Relaxed structures from a DFT study of the reaction H* + H* → H2(g) (recombinative desorption) at an adatom and the nearest rest atom (Si-H and Ge-H) on otherwise clean Si(111)-2×2 with adatoms

They can include metastable forms and reference structures, such as a clean host or a free molecule. Learned potentials proposed many of the starting structures, and made any amorphous part.

A slab (GeH14Si98), relaxed in r2SCAN+rVV10 with the first 36 atoms held:
113
Lattice="13.3149 0 0 6.6575 11.5311 0 0 0 27.5" pbc="T T F"
H 0 0 6
H 6.657 0 6
H 3.329 1.922 6
H 9.986 1.922 6
H 6.658 3.844 6
H 13.315 3.844 6
H 3.329 5.766 6
H 9.986 5.766 6
H 6.657 7.687 6
H 13.315 7.687 6
H 9.986 9.609 6
H 16.644 9.609 6
Si 0 0 7.49
Si 6.657 0 7.49
Si 3.329 1.922 7.49
Si 9.986 1.922 7.49
Si 6.658 3.844 7.49
Si 13.315 3.844 7.49
Si 3.329 5.766 7.49
Si 9.986 5.766 7.49
Si 6.657 7.687 7.49
Si 13.315 7.687 7.49
Si 9.986 9.609 7.49
Si 16.644 9.609 7.49
Si 2.219 0 8.275
Si 8.877 0 8.275
Si 5.548 1.922 8.275
Si 12.205 1.922 8.275
Si 2.219 3.844 8.275
Si 8.877 3.844 8.275
Si 5.548 5.766 8.275
Si 12.205 5.766 8.275
Si 8.877 7.687 8.275
Si 15.534 7.687 8.275
Si 5.548 9.609 8.275
Si 12.205 9.609 8.275
Si 2.214 0.006 10.64
Si 5.543 1.922 10.585
Si 12.208 1.922 10.636
Si 8.876 3.849 10.637
Si 15.529 3.838 10.64
Si 5.555 5.767 10.64
Si 12.208 5.77 10.584
Si 8.874 7.683 10.64
Si 15.532 7.692 10.64
Si 5.55 9.605 10.584
Si 12.213 9.608 10.64
Si 15.533 11.525 10.637
Si 4.45 0.02 11.396
Si 7.733 1.922 11.383
Si 4.451 3.824 11.396
Si 11.114 3.875 11.388
Si 14.4 5.765 11.401
Si 4.451 7.709 11.4
Si 11.108 7.666 11.4
Si 7.742 9.609 11.401
Si 17.772 11.5 11.388
Si 14.419 1.922 11.458
Si 7.769 5.766 11.458
Si 14.427 9.609 11.458
Si 7.709 1.922 13.724
Si 11.131 3.907 13.729
Si 17.789 11.468 13.73
Si 4.48 0.056 13.753
Si 14.403 1.922 13.834
Si 4.48 3.788 13.753
Si 7.777 5.776 13.835
Si 14.342 5.758 13.758
Si 11.131 7.613 13.757
Si 17.788 7.762 13.757
Si 7.684 9.618 13.758
Si 14.434 9.599 13.835
Si 9.994 1.922 14.155
Si 16.64 5.771 14.182
Si 9.982 9.602 14.182
Si 3.309 1.922 14.618
Si 6.677 3.852 14.636
Si 13.335 11.523 14.636
Si 13.305 0.009 14.676
Si 13.306 3.835 14.675
Si 9.983 5.755 14.673
Si 6.659 7.684 14.662
Si 13.317 7.692 14.663
Si 16.641 9.62 14.674
Si 9.988 1.924 16.389
Si 16.629 5.782 16.458
Si 9.973 9.601 16.459
Si 3.311 1.924 17.011
Si 6.701 3.85 17.033
Si 13.36 11.527 17.034
Si 13.194 3.943 17.084
Si 10.128 5.741 17.081
Si 13.241 7.545 17.069
Si 6.585 7.832 17.068
Si 16.785 9.638 17.081
Si 19.85 11.434 17.084
Si 9.023 0.175 17.649
Si 11.992 1.923 17.647
Si 9.022 3.673 17.649
Si 15.54 3.975 17.591
Si 5.426 5.797 17.589
Si 15.588 7.615 17.581
Si 8.931 7.763 17.581
Si 12.083 9.58 17.59
Si 8.881 11.404 17.592
Ge 5.548 1.922 17.793
Si 12.2 5.763 18.188
Si 18.857 9.613 18.188
Si 16.634 5.781 18.866
Si 9.974 9.596 18.867
Si 9.995 1.924 19.066
H 5.53 1.923 19.33
H 9.981 1.924 20.563
